Relaxed surfaces of Sc3Ti4WN8 (R-3m)

Miller indices refer to the conventional cell with roughly a = 6.1 Å, c = 15.0 Å. A slab's termination, or an adsorbate's site, needn't be the most stable one. Unless it was free, the lattice is the bulk crystal's, which may come from another functional.

A (01-12) slab (16 N, 6 Sc, 8 Ti and 2 W atoms), relaxed in RPBE with the first 16 atoms held:
32
Lattice="6.1705 0 0 0 6.1816 0 0 0 21.5236" pbc="T T F"
Sc 3.085 0.045 6.227
N 1.468 1.561 6.175
N 4.703 1.561 6.175
N 1.528 4.612 6.173
N 4.643 4.612 6.173
Ti 0 3.11 6.367
Ti 3.085 3.226 6.392
W 0 6.092 6.427
Sc 1.543 1.573 8.419
Sc 4.628 1.573 8.419
N 0 3.172 8.381
N 3.085 3.168 8.405
Ti 1.543 4.664 8.419
Ti 4.628 4.664 8.419
N 0 6.16 8.432
N 3.085 6.156 8.456
Ti 0 0.04 10.599
N 1.529 1.502 10.624
N 4.642 1.502 10.624
Sc 0 3.135 10.591
N 1.588 4.653 10.621
N 4.582 4.653 10.621
Ti 3.085 6.172 10.577
W 3.085 3.002 10.746
Ti 1.583 1.585 12.632
Ti 4.588 1.585 12.632
N 0 0.064 12.735
N 3.085 0.089 12.796
N 0 3.022 12.837
Sc 1.55 4.651 12.791
Sc 4.62 4.651 12.791
N 3.085 3.056 12.945

A (01-12) slab with CO added as an adsorbate (1 C, 16 N, 1 O, 6 Sc, 8 Ti and 2 W atoms), relaxed in RPBE with the first 16 atoms held:
34
Lattice="6.1705 0 0 0 6.1816 0 0 0 21.5236" pbc="T T F"
N 3.085 0.108 6.227
N 0 3.04 6.185
N 3.085 3.07 6.182
N 0 0.087 6.289
Sc 1.551 4.665 6.266
Sc 4.62 4.665 6.266
Ti 1.572 1.592 6.399
Ti 4.599 1.592 6.399
Ti 0 0.022 8.421
Ti 3.085 0.022 8.421
N 1.558 1.533 8.386
N 4.613 1.533 8.386
Sc 0 3.113 8.421
W 3.085 3.113 8.421
N 1.558 4.693 8.456
N 4.613 4.693 8.456
N 0 6.169 10.542
Sc 1.546 1.555 10.612
Sc 4.625 1.555 10.612
N 3.086 3.202 10.645
N 0 3.175 10.696
Ti 1.519 4.722 10.673
Ti 4.652 4.721 10.674
N 3.085 6.171 10.668
Ti 3.085 3.177 12.641
Ti 0 3.106 12.686
N 1.532 1.661 12.823
N 4.638 1.661 12.823
N 1.561 4.601 12.794
N 4.609 4.6 12.794
W 0 6.154 12.831
Sc 3.086 0.065 12.878
C 0.001 6.13 14.816
O 0.003 6.096 15.991

A (01-12) slab (16 N, 6 Sc, 8 Ti and 2 W atoms), relaxed in RPBE with the first 16 atoms held:
32
Lattice="6.1705 0 0 0 6.1816 0 0 0 21.5236" pbc="T T F"
N 3.085 0.108 6.227
N 0 3.04 6.185
N 3.085 3.07 6.182
N 0 0.087 6.289
Sc 1.551 4.665 6.266
Sc 4.62 4.665 6.266
Ti 1.572 1.592 6.399
Ti 4.599 1.592 6.399
Ti 0 0.022 8.421
Ti 3.085 0.022 8.421
N 1.558 1.533 8.386
N 4.613 1.533 8.386
Sc 0 3.113 8.421
W 3.085 3.113 8.421
N 1.558 4.693 8.456
N 4.613 4.693 8.456
N 0 0.015 10.549
Sc 1.562 1.576 10.581
Sc 4.609 1.576 10.581
N 3.085 6.172 10.642
N 0 3.164 10.674
N 3.086 3.207 10.657
Ti 1.521 4.713 10.674
Ti 4.65 4.713 10.675
Ti 3.085 3.246 12.649
W 0 6.09 12.588
Ti 0 3.093 12.666
Sc 3.086 0.073 12.834
N 1.47 1.584 12.844
N 4.7 1.584 12.844
N 1.53 4.622 12.875
N 4.641 4.621 12.875
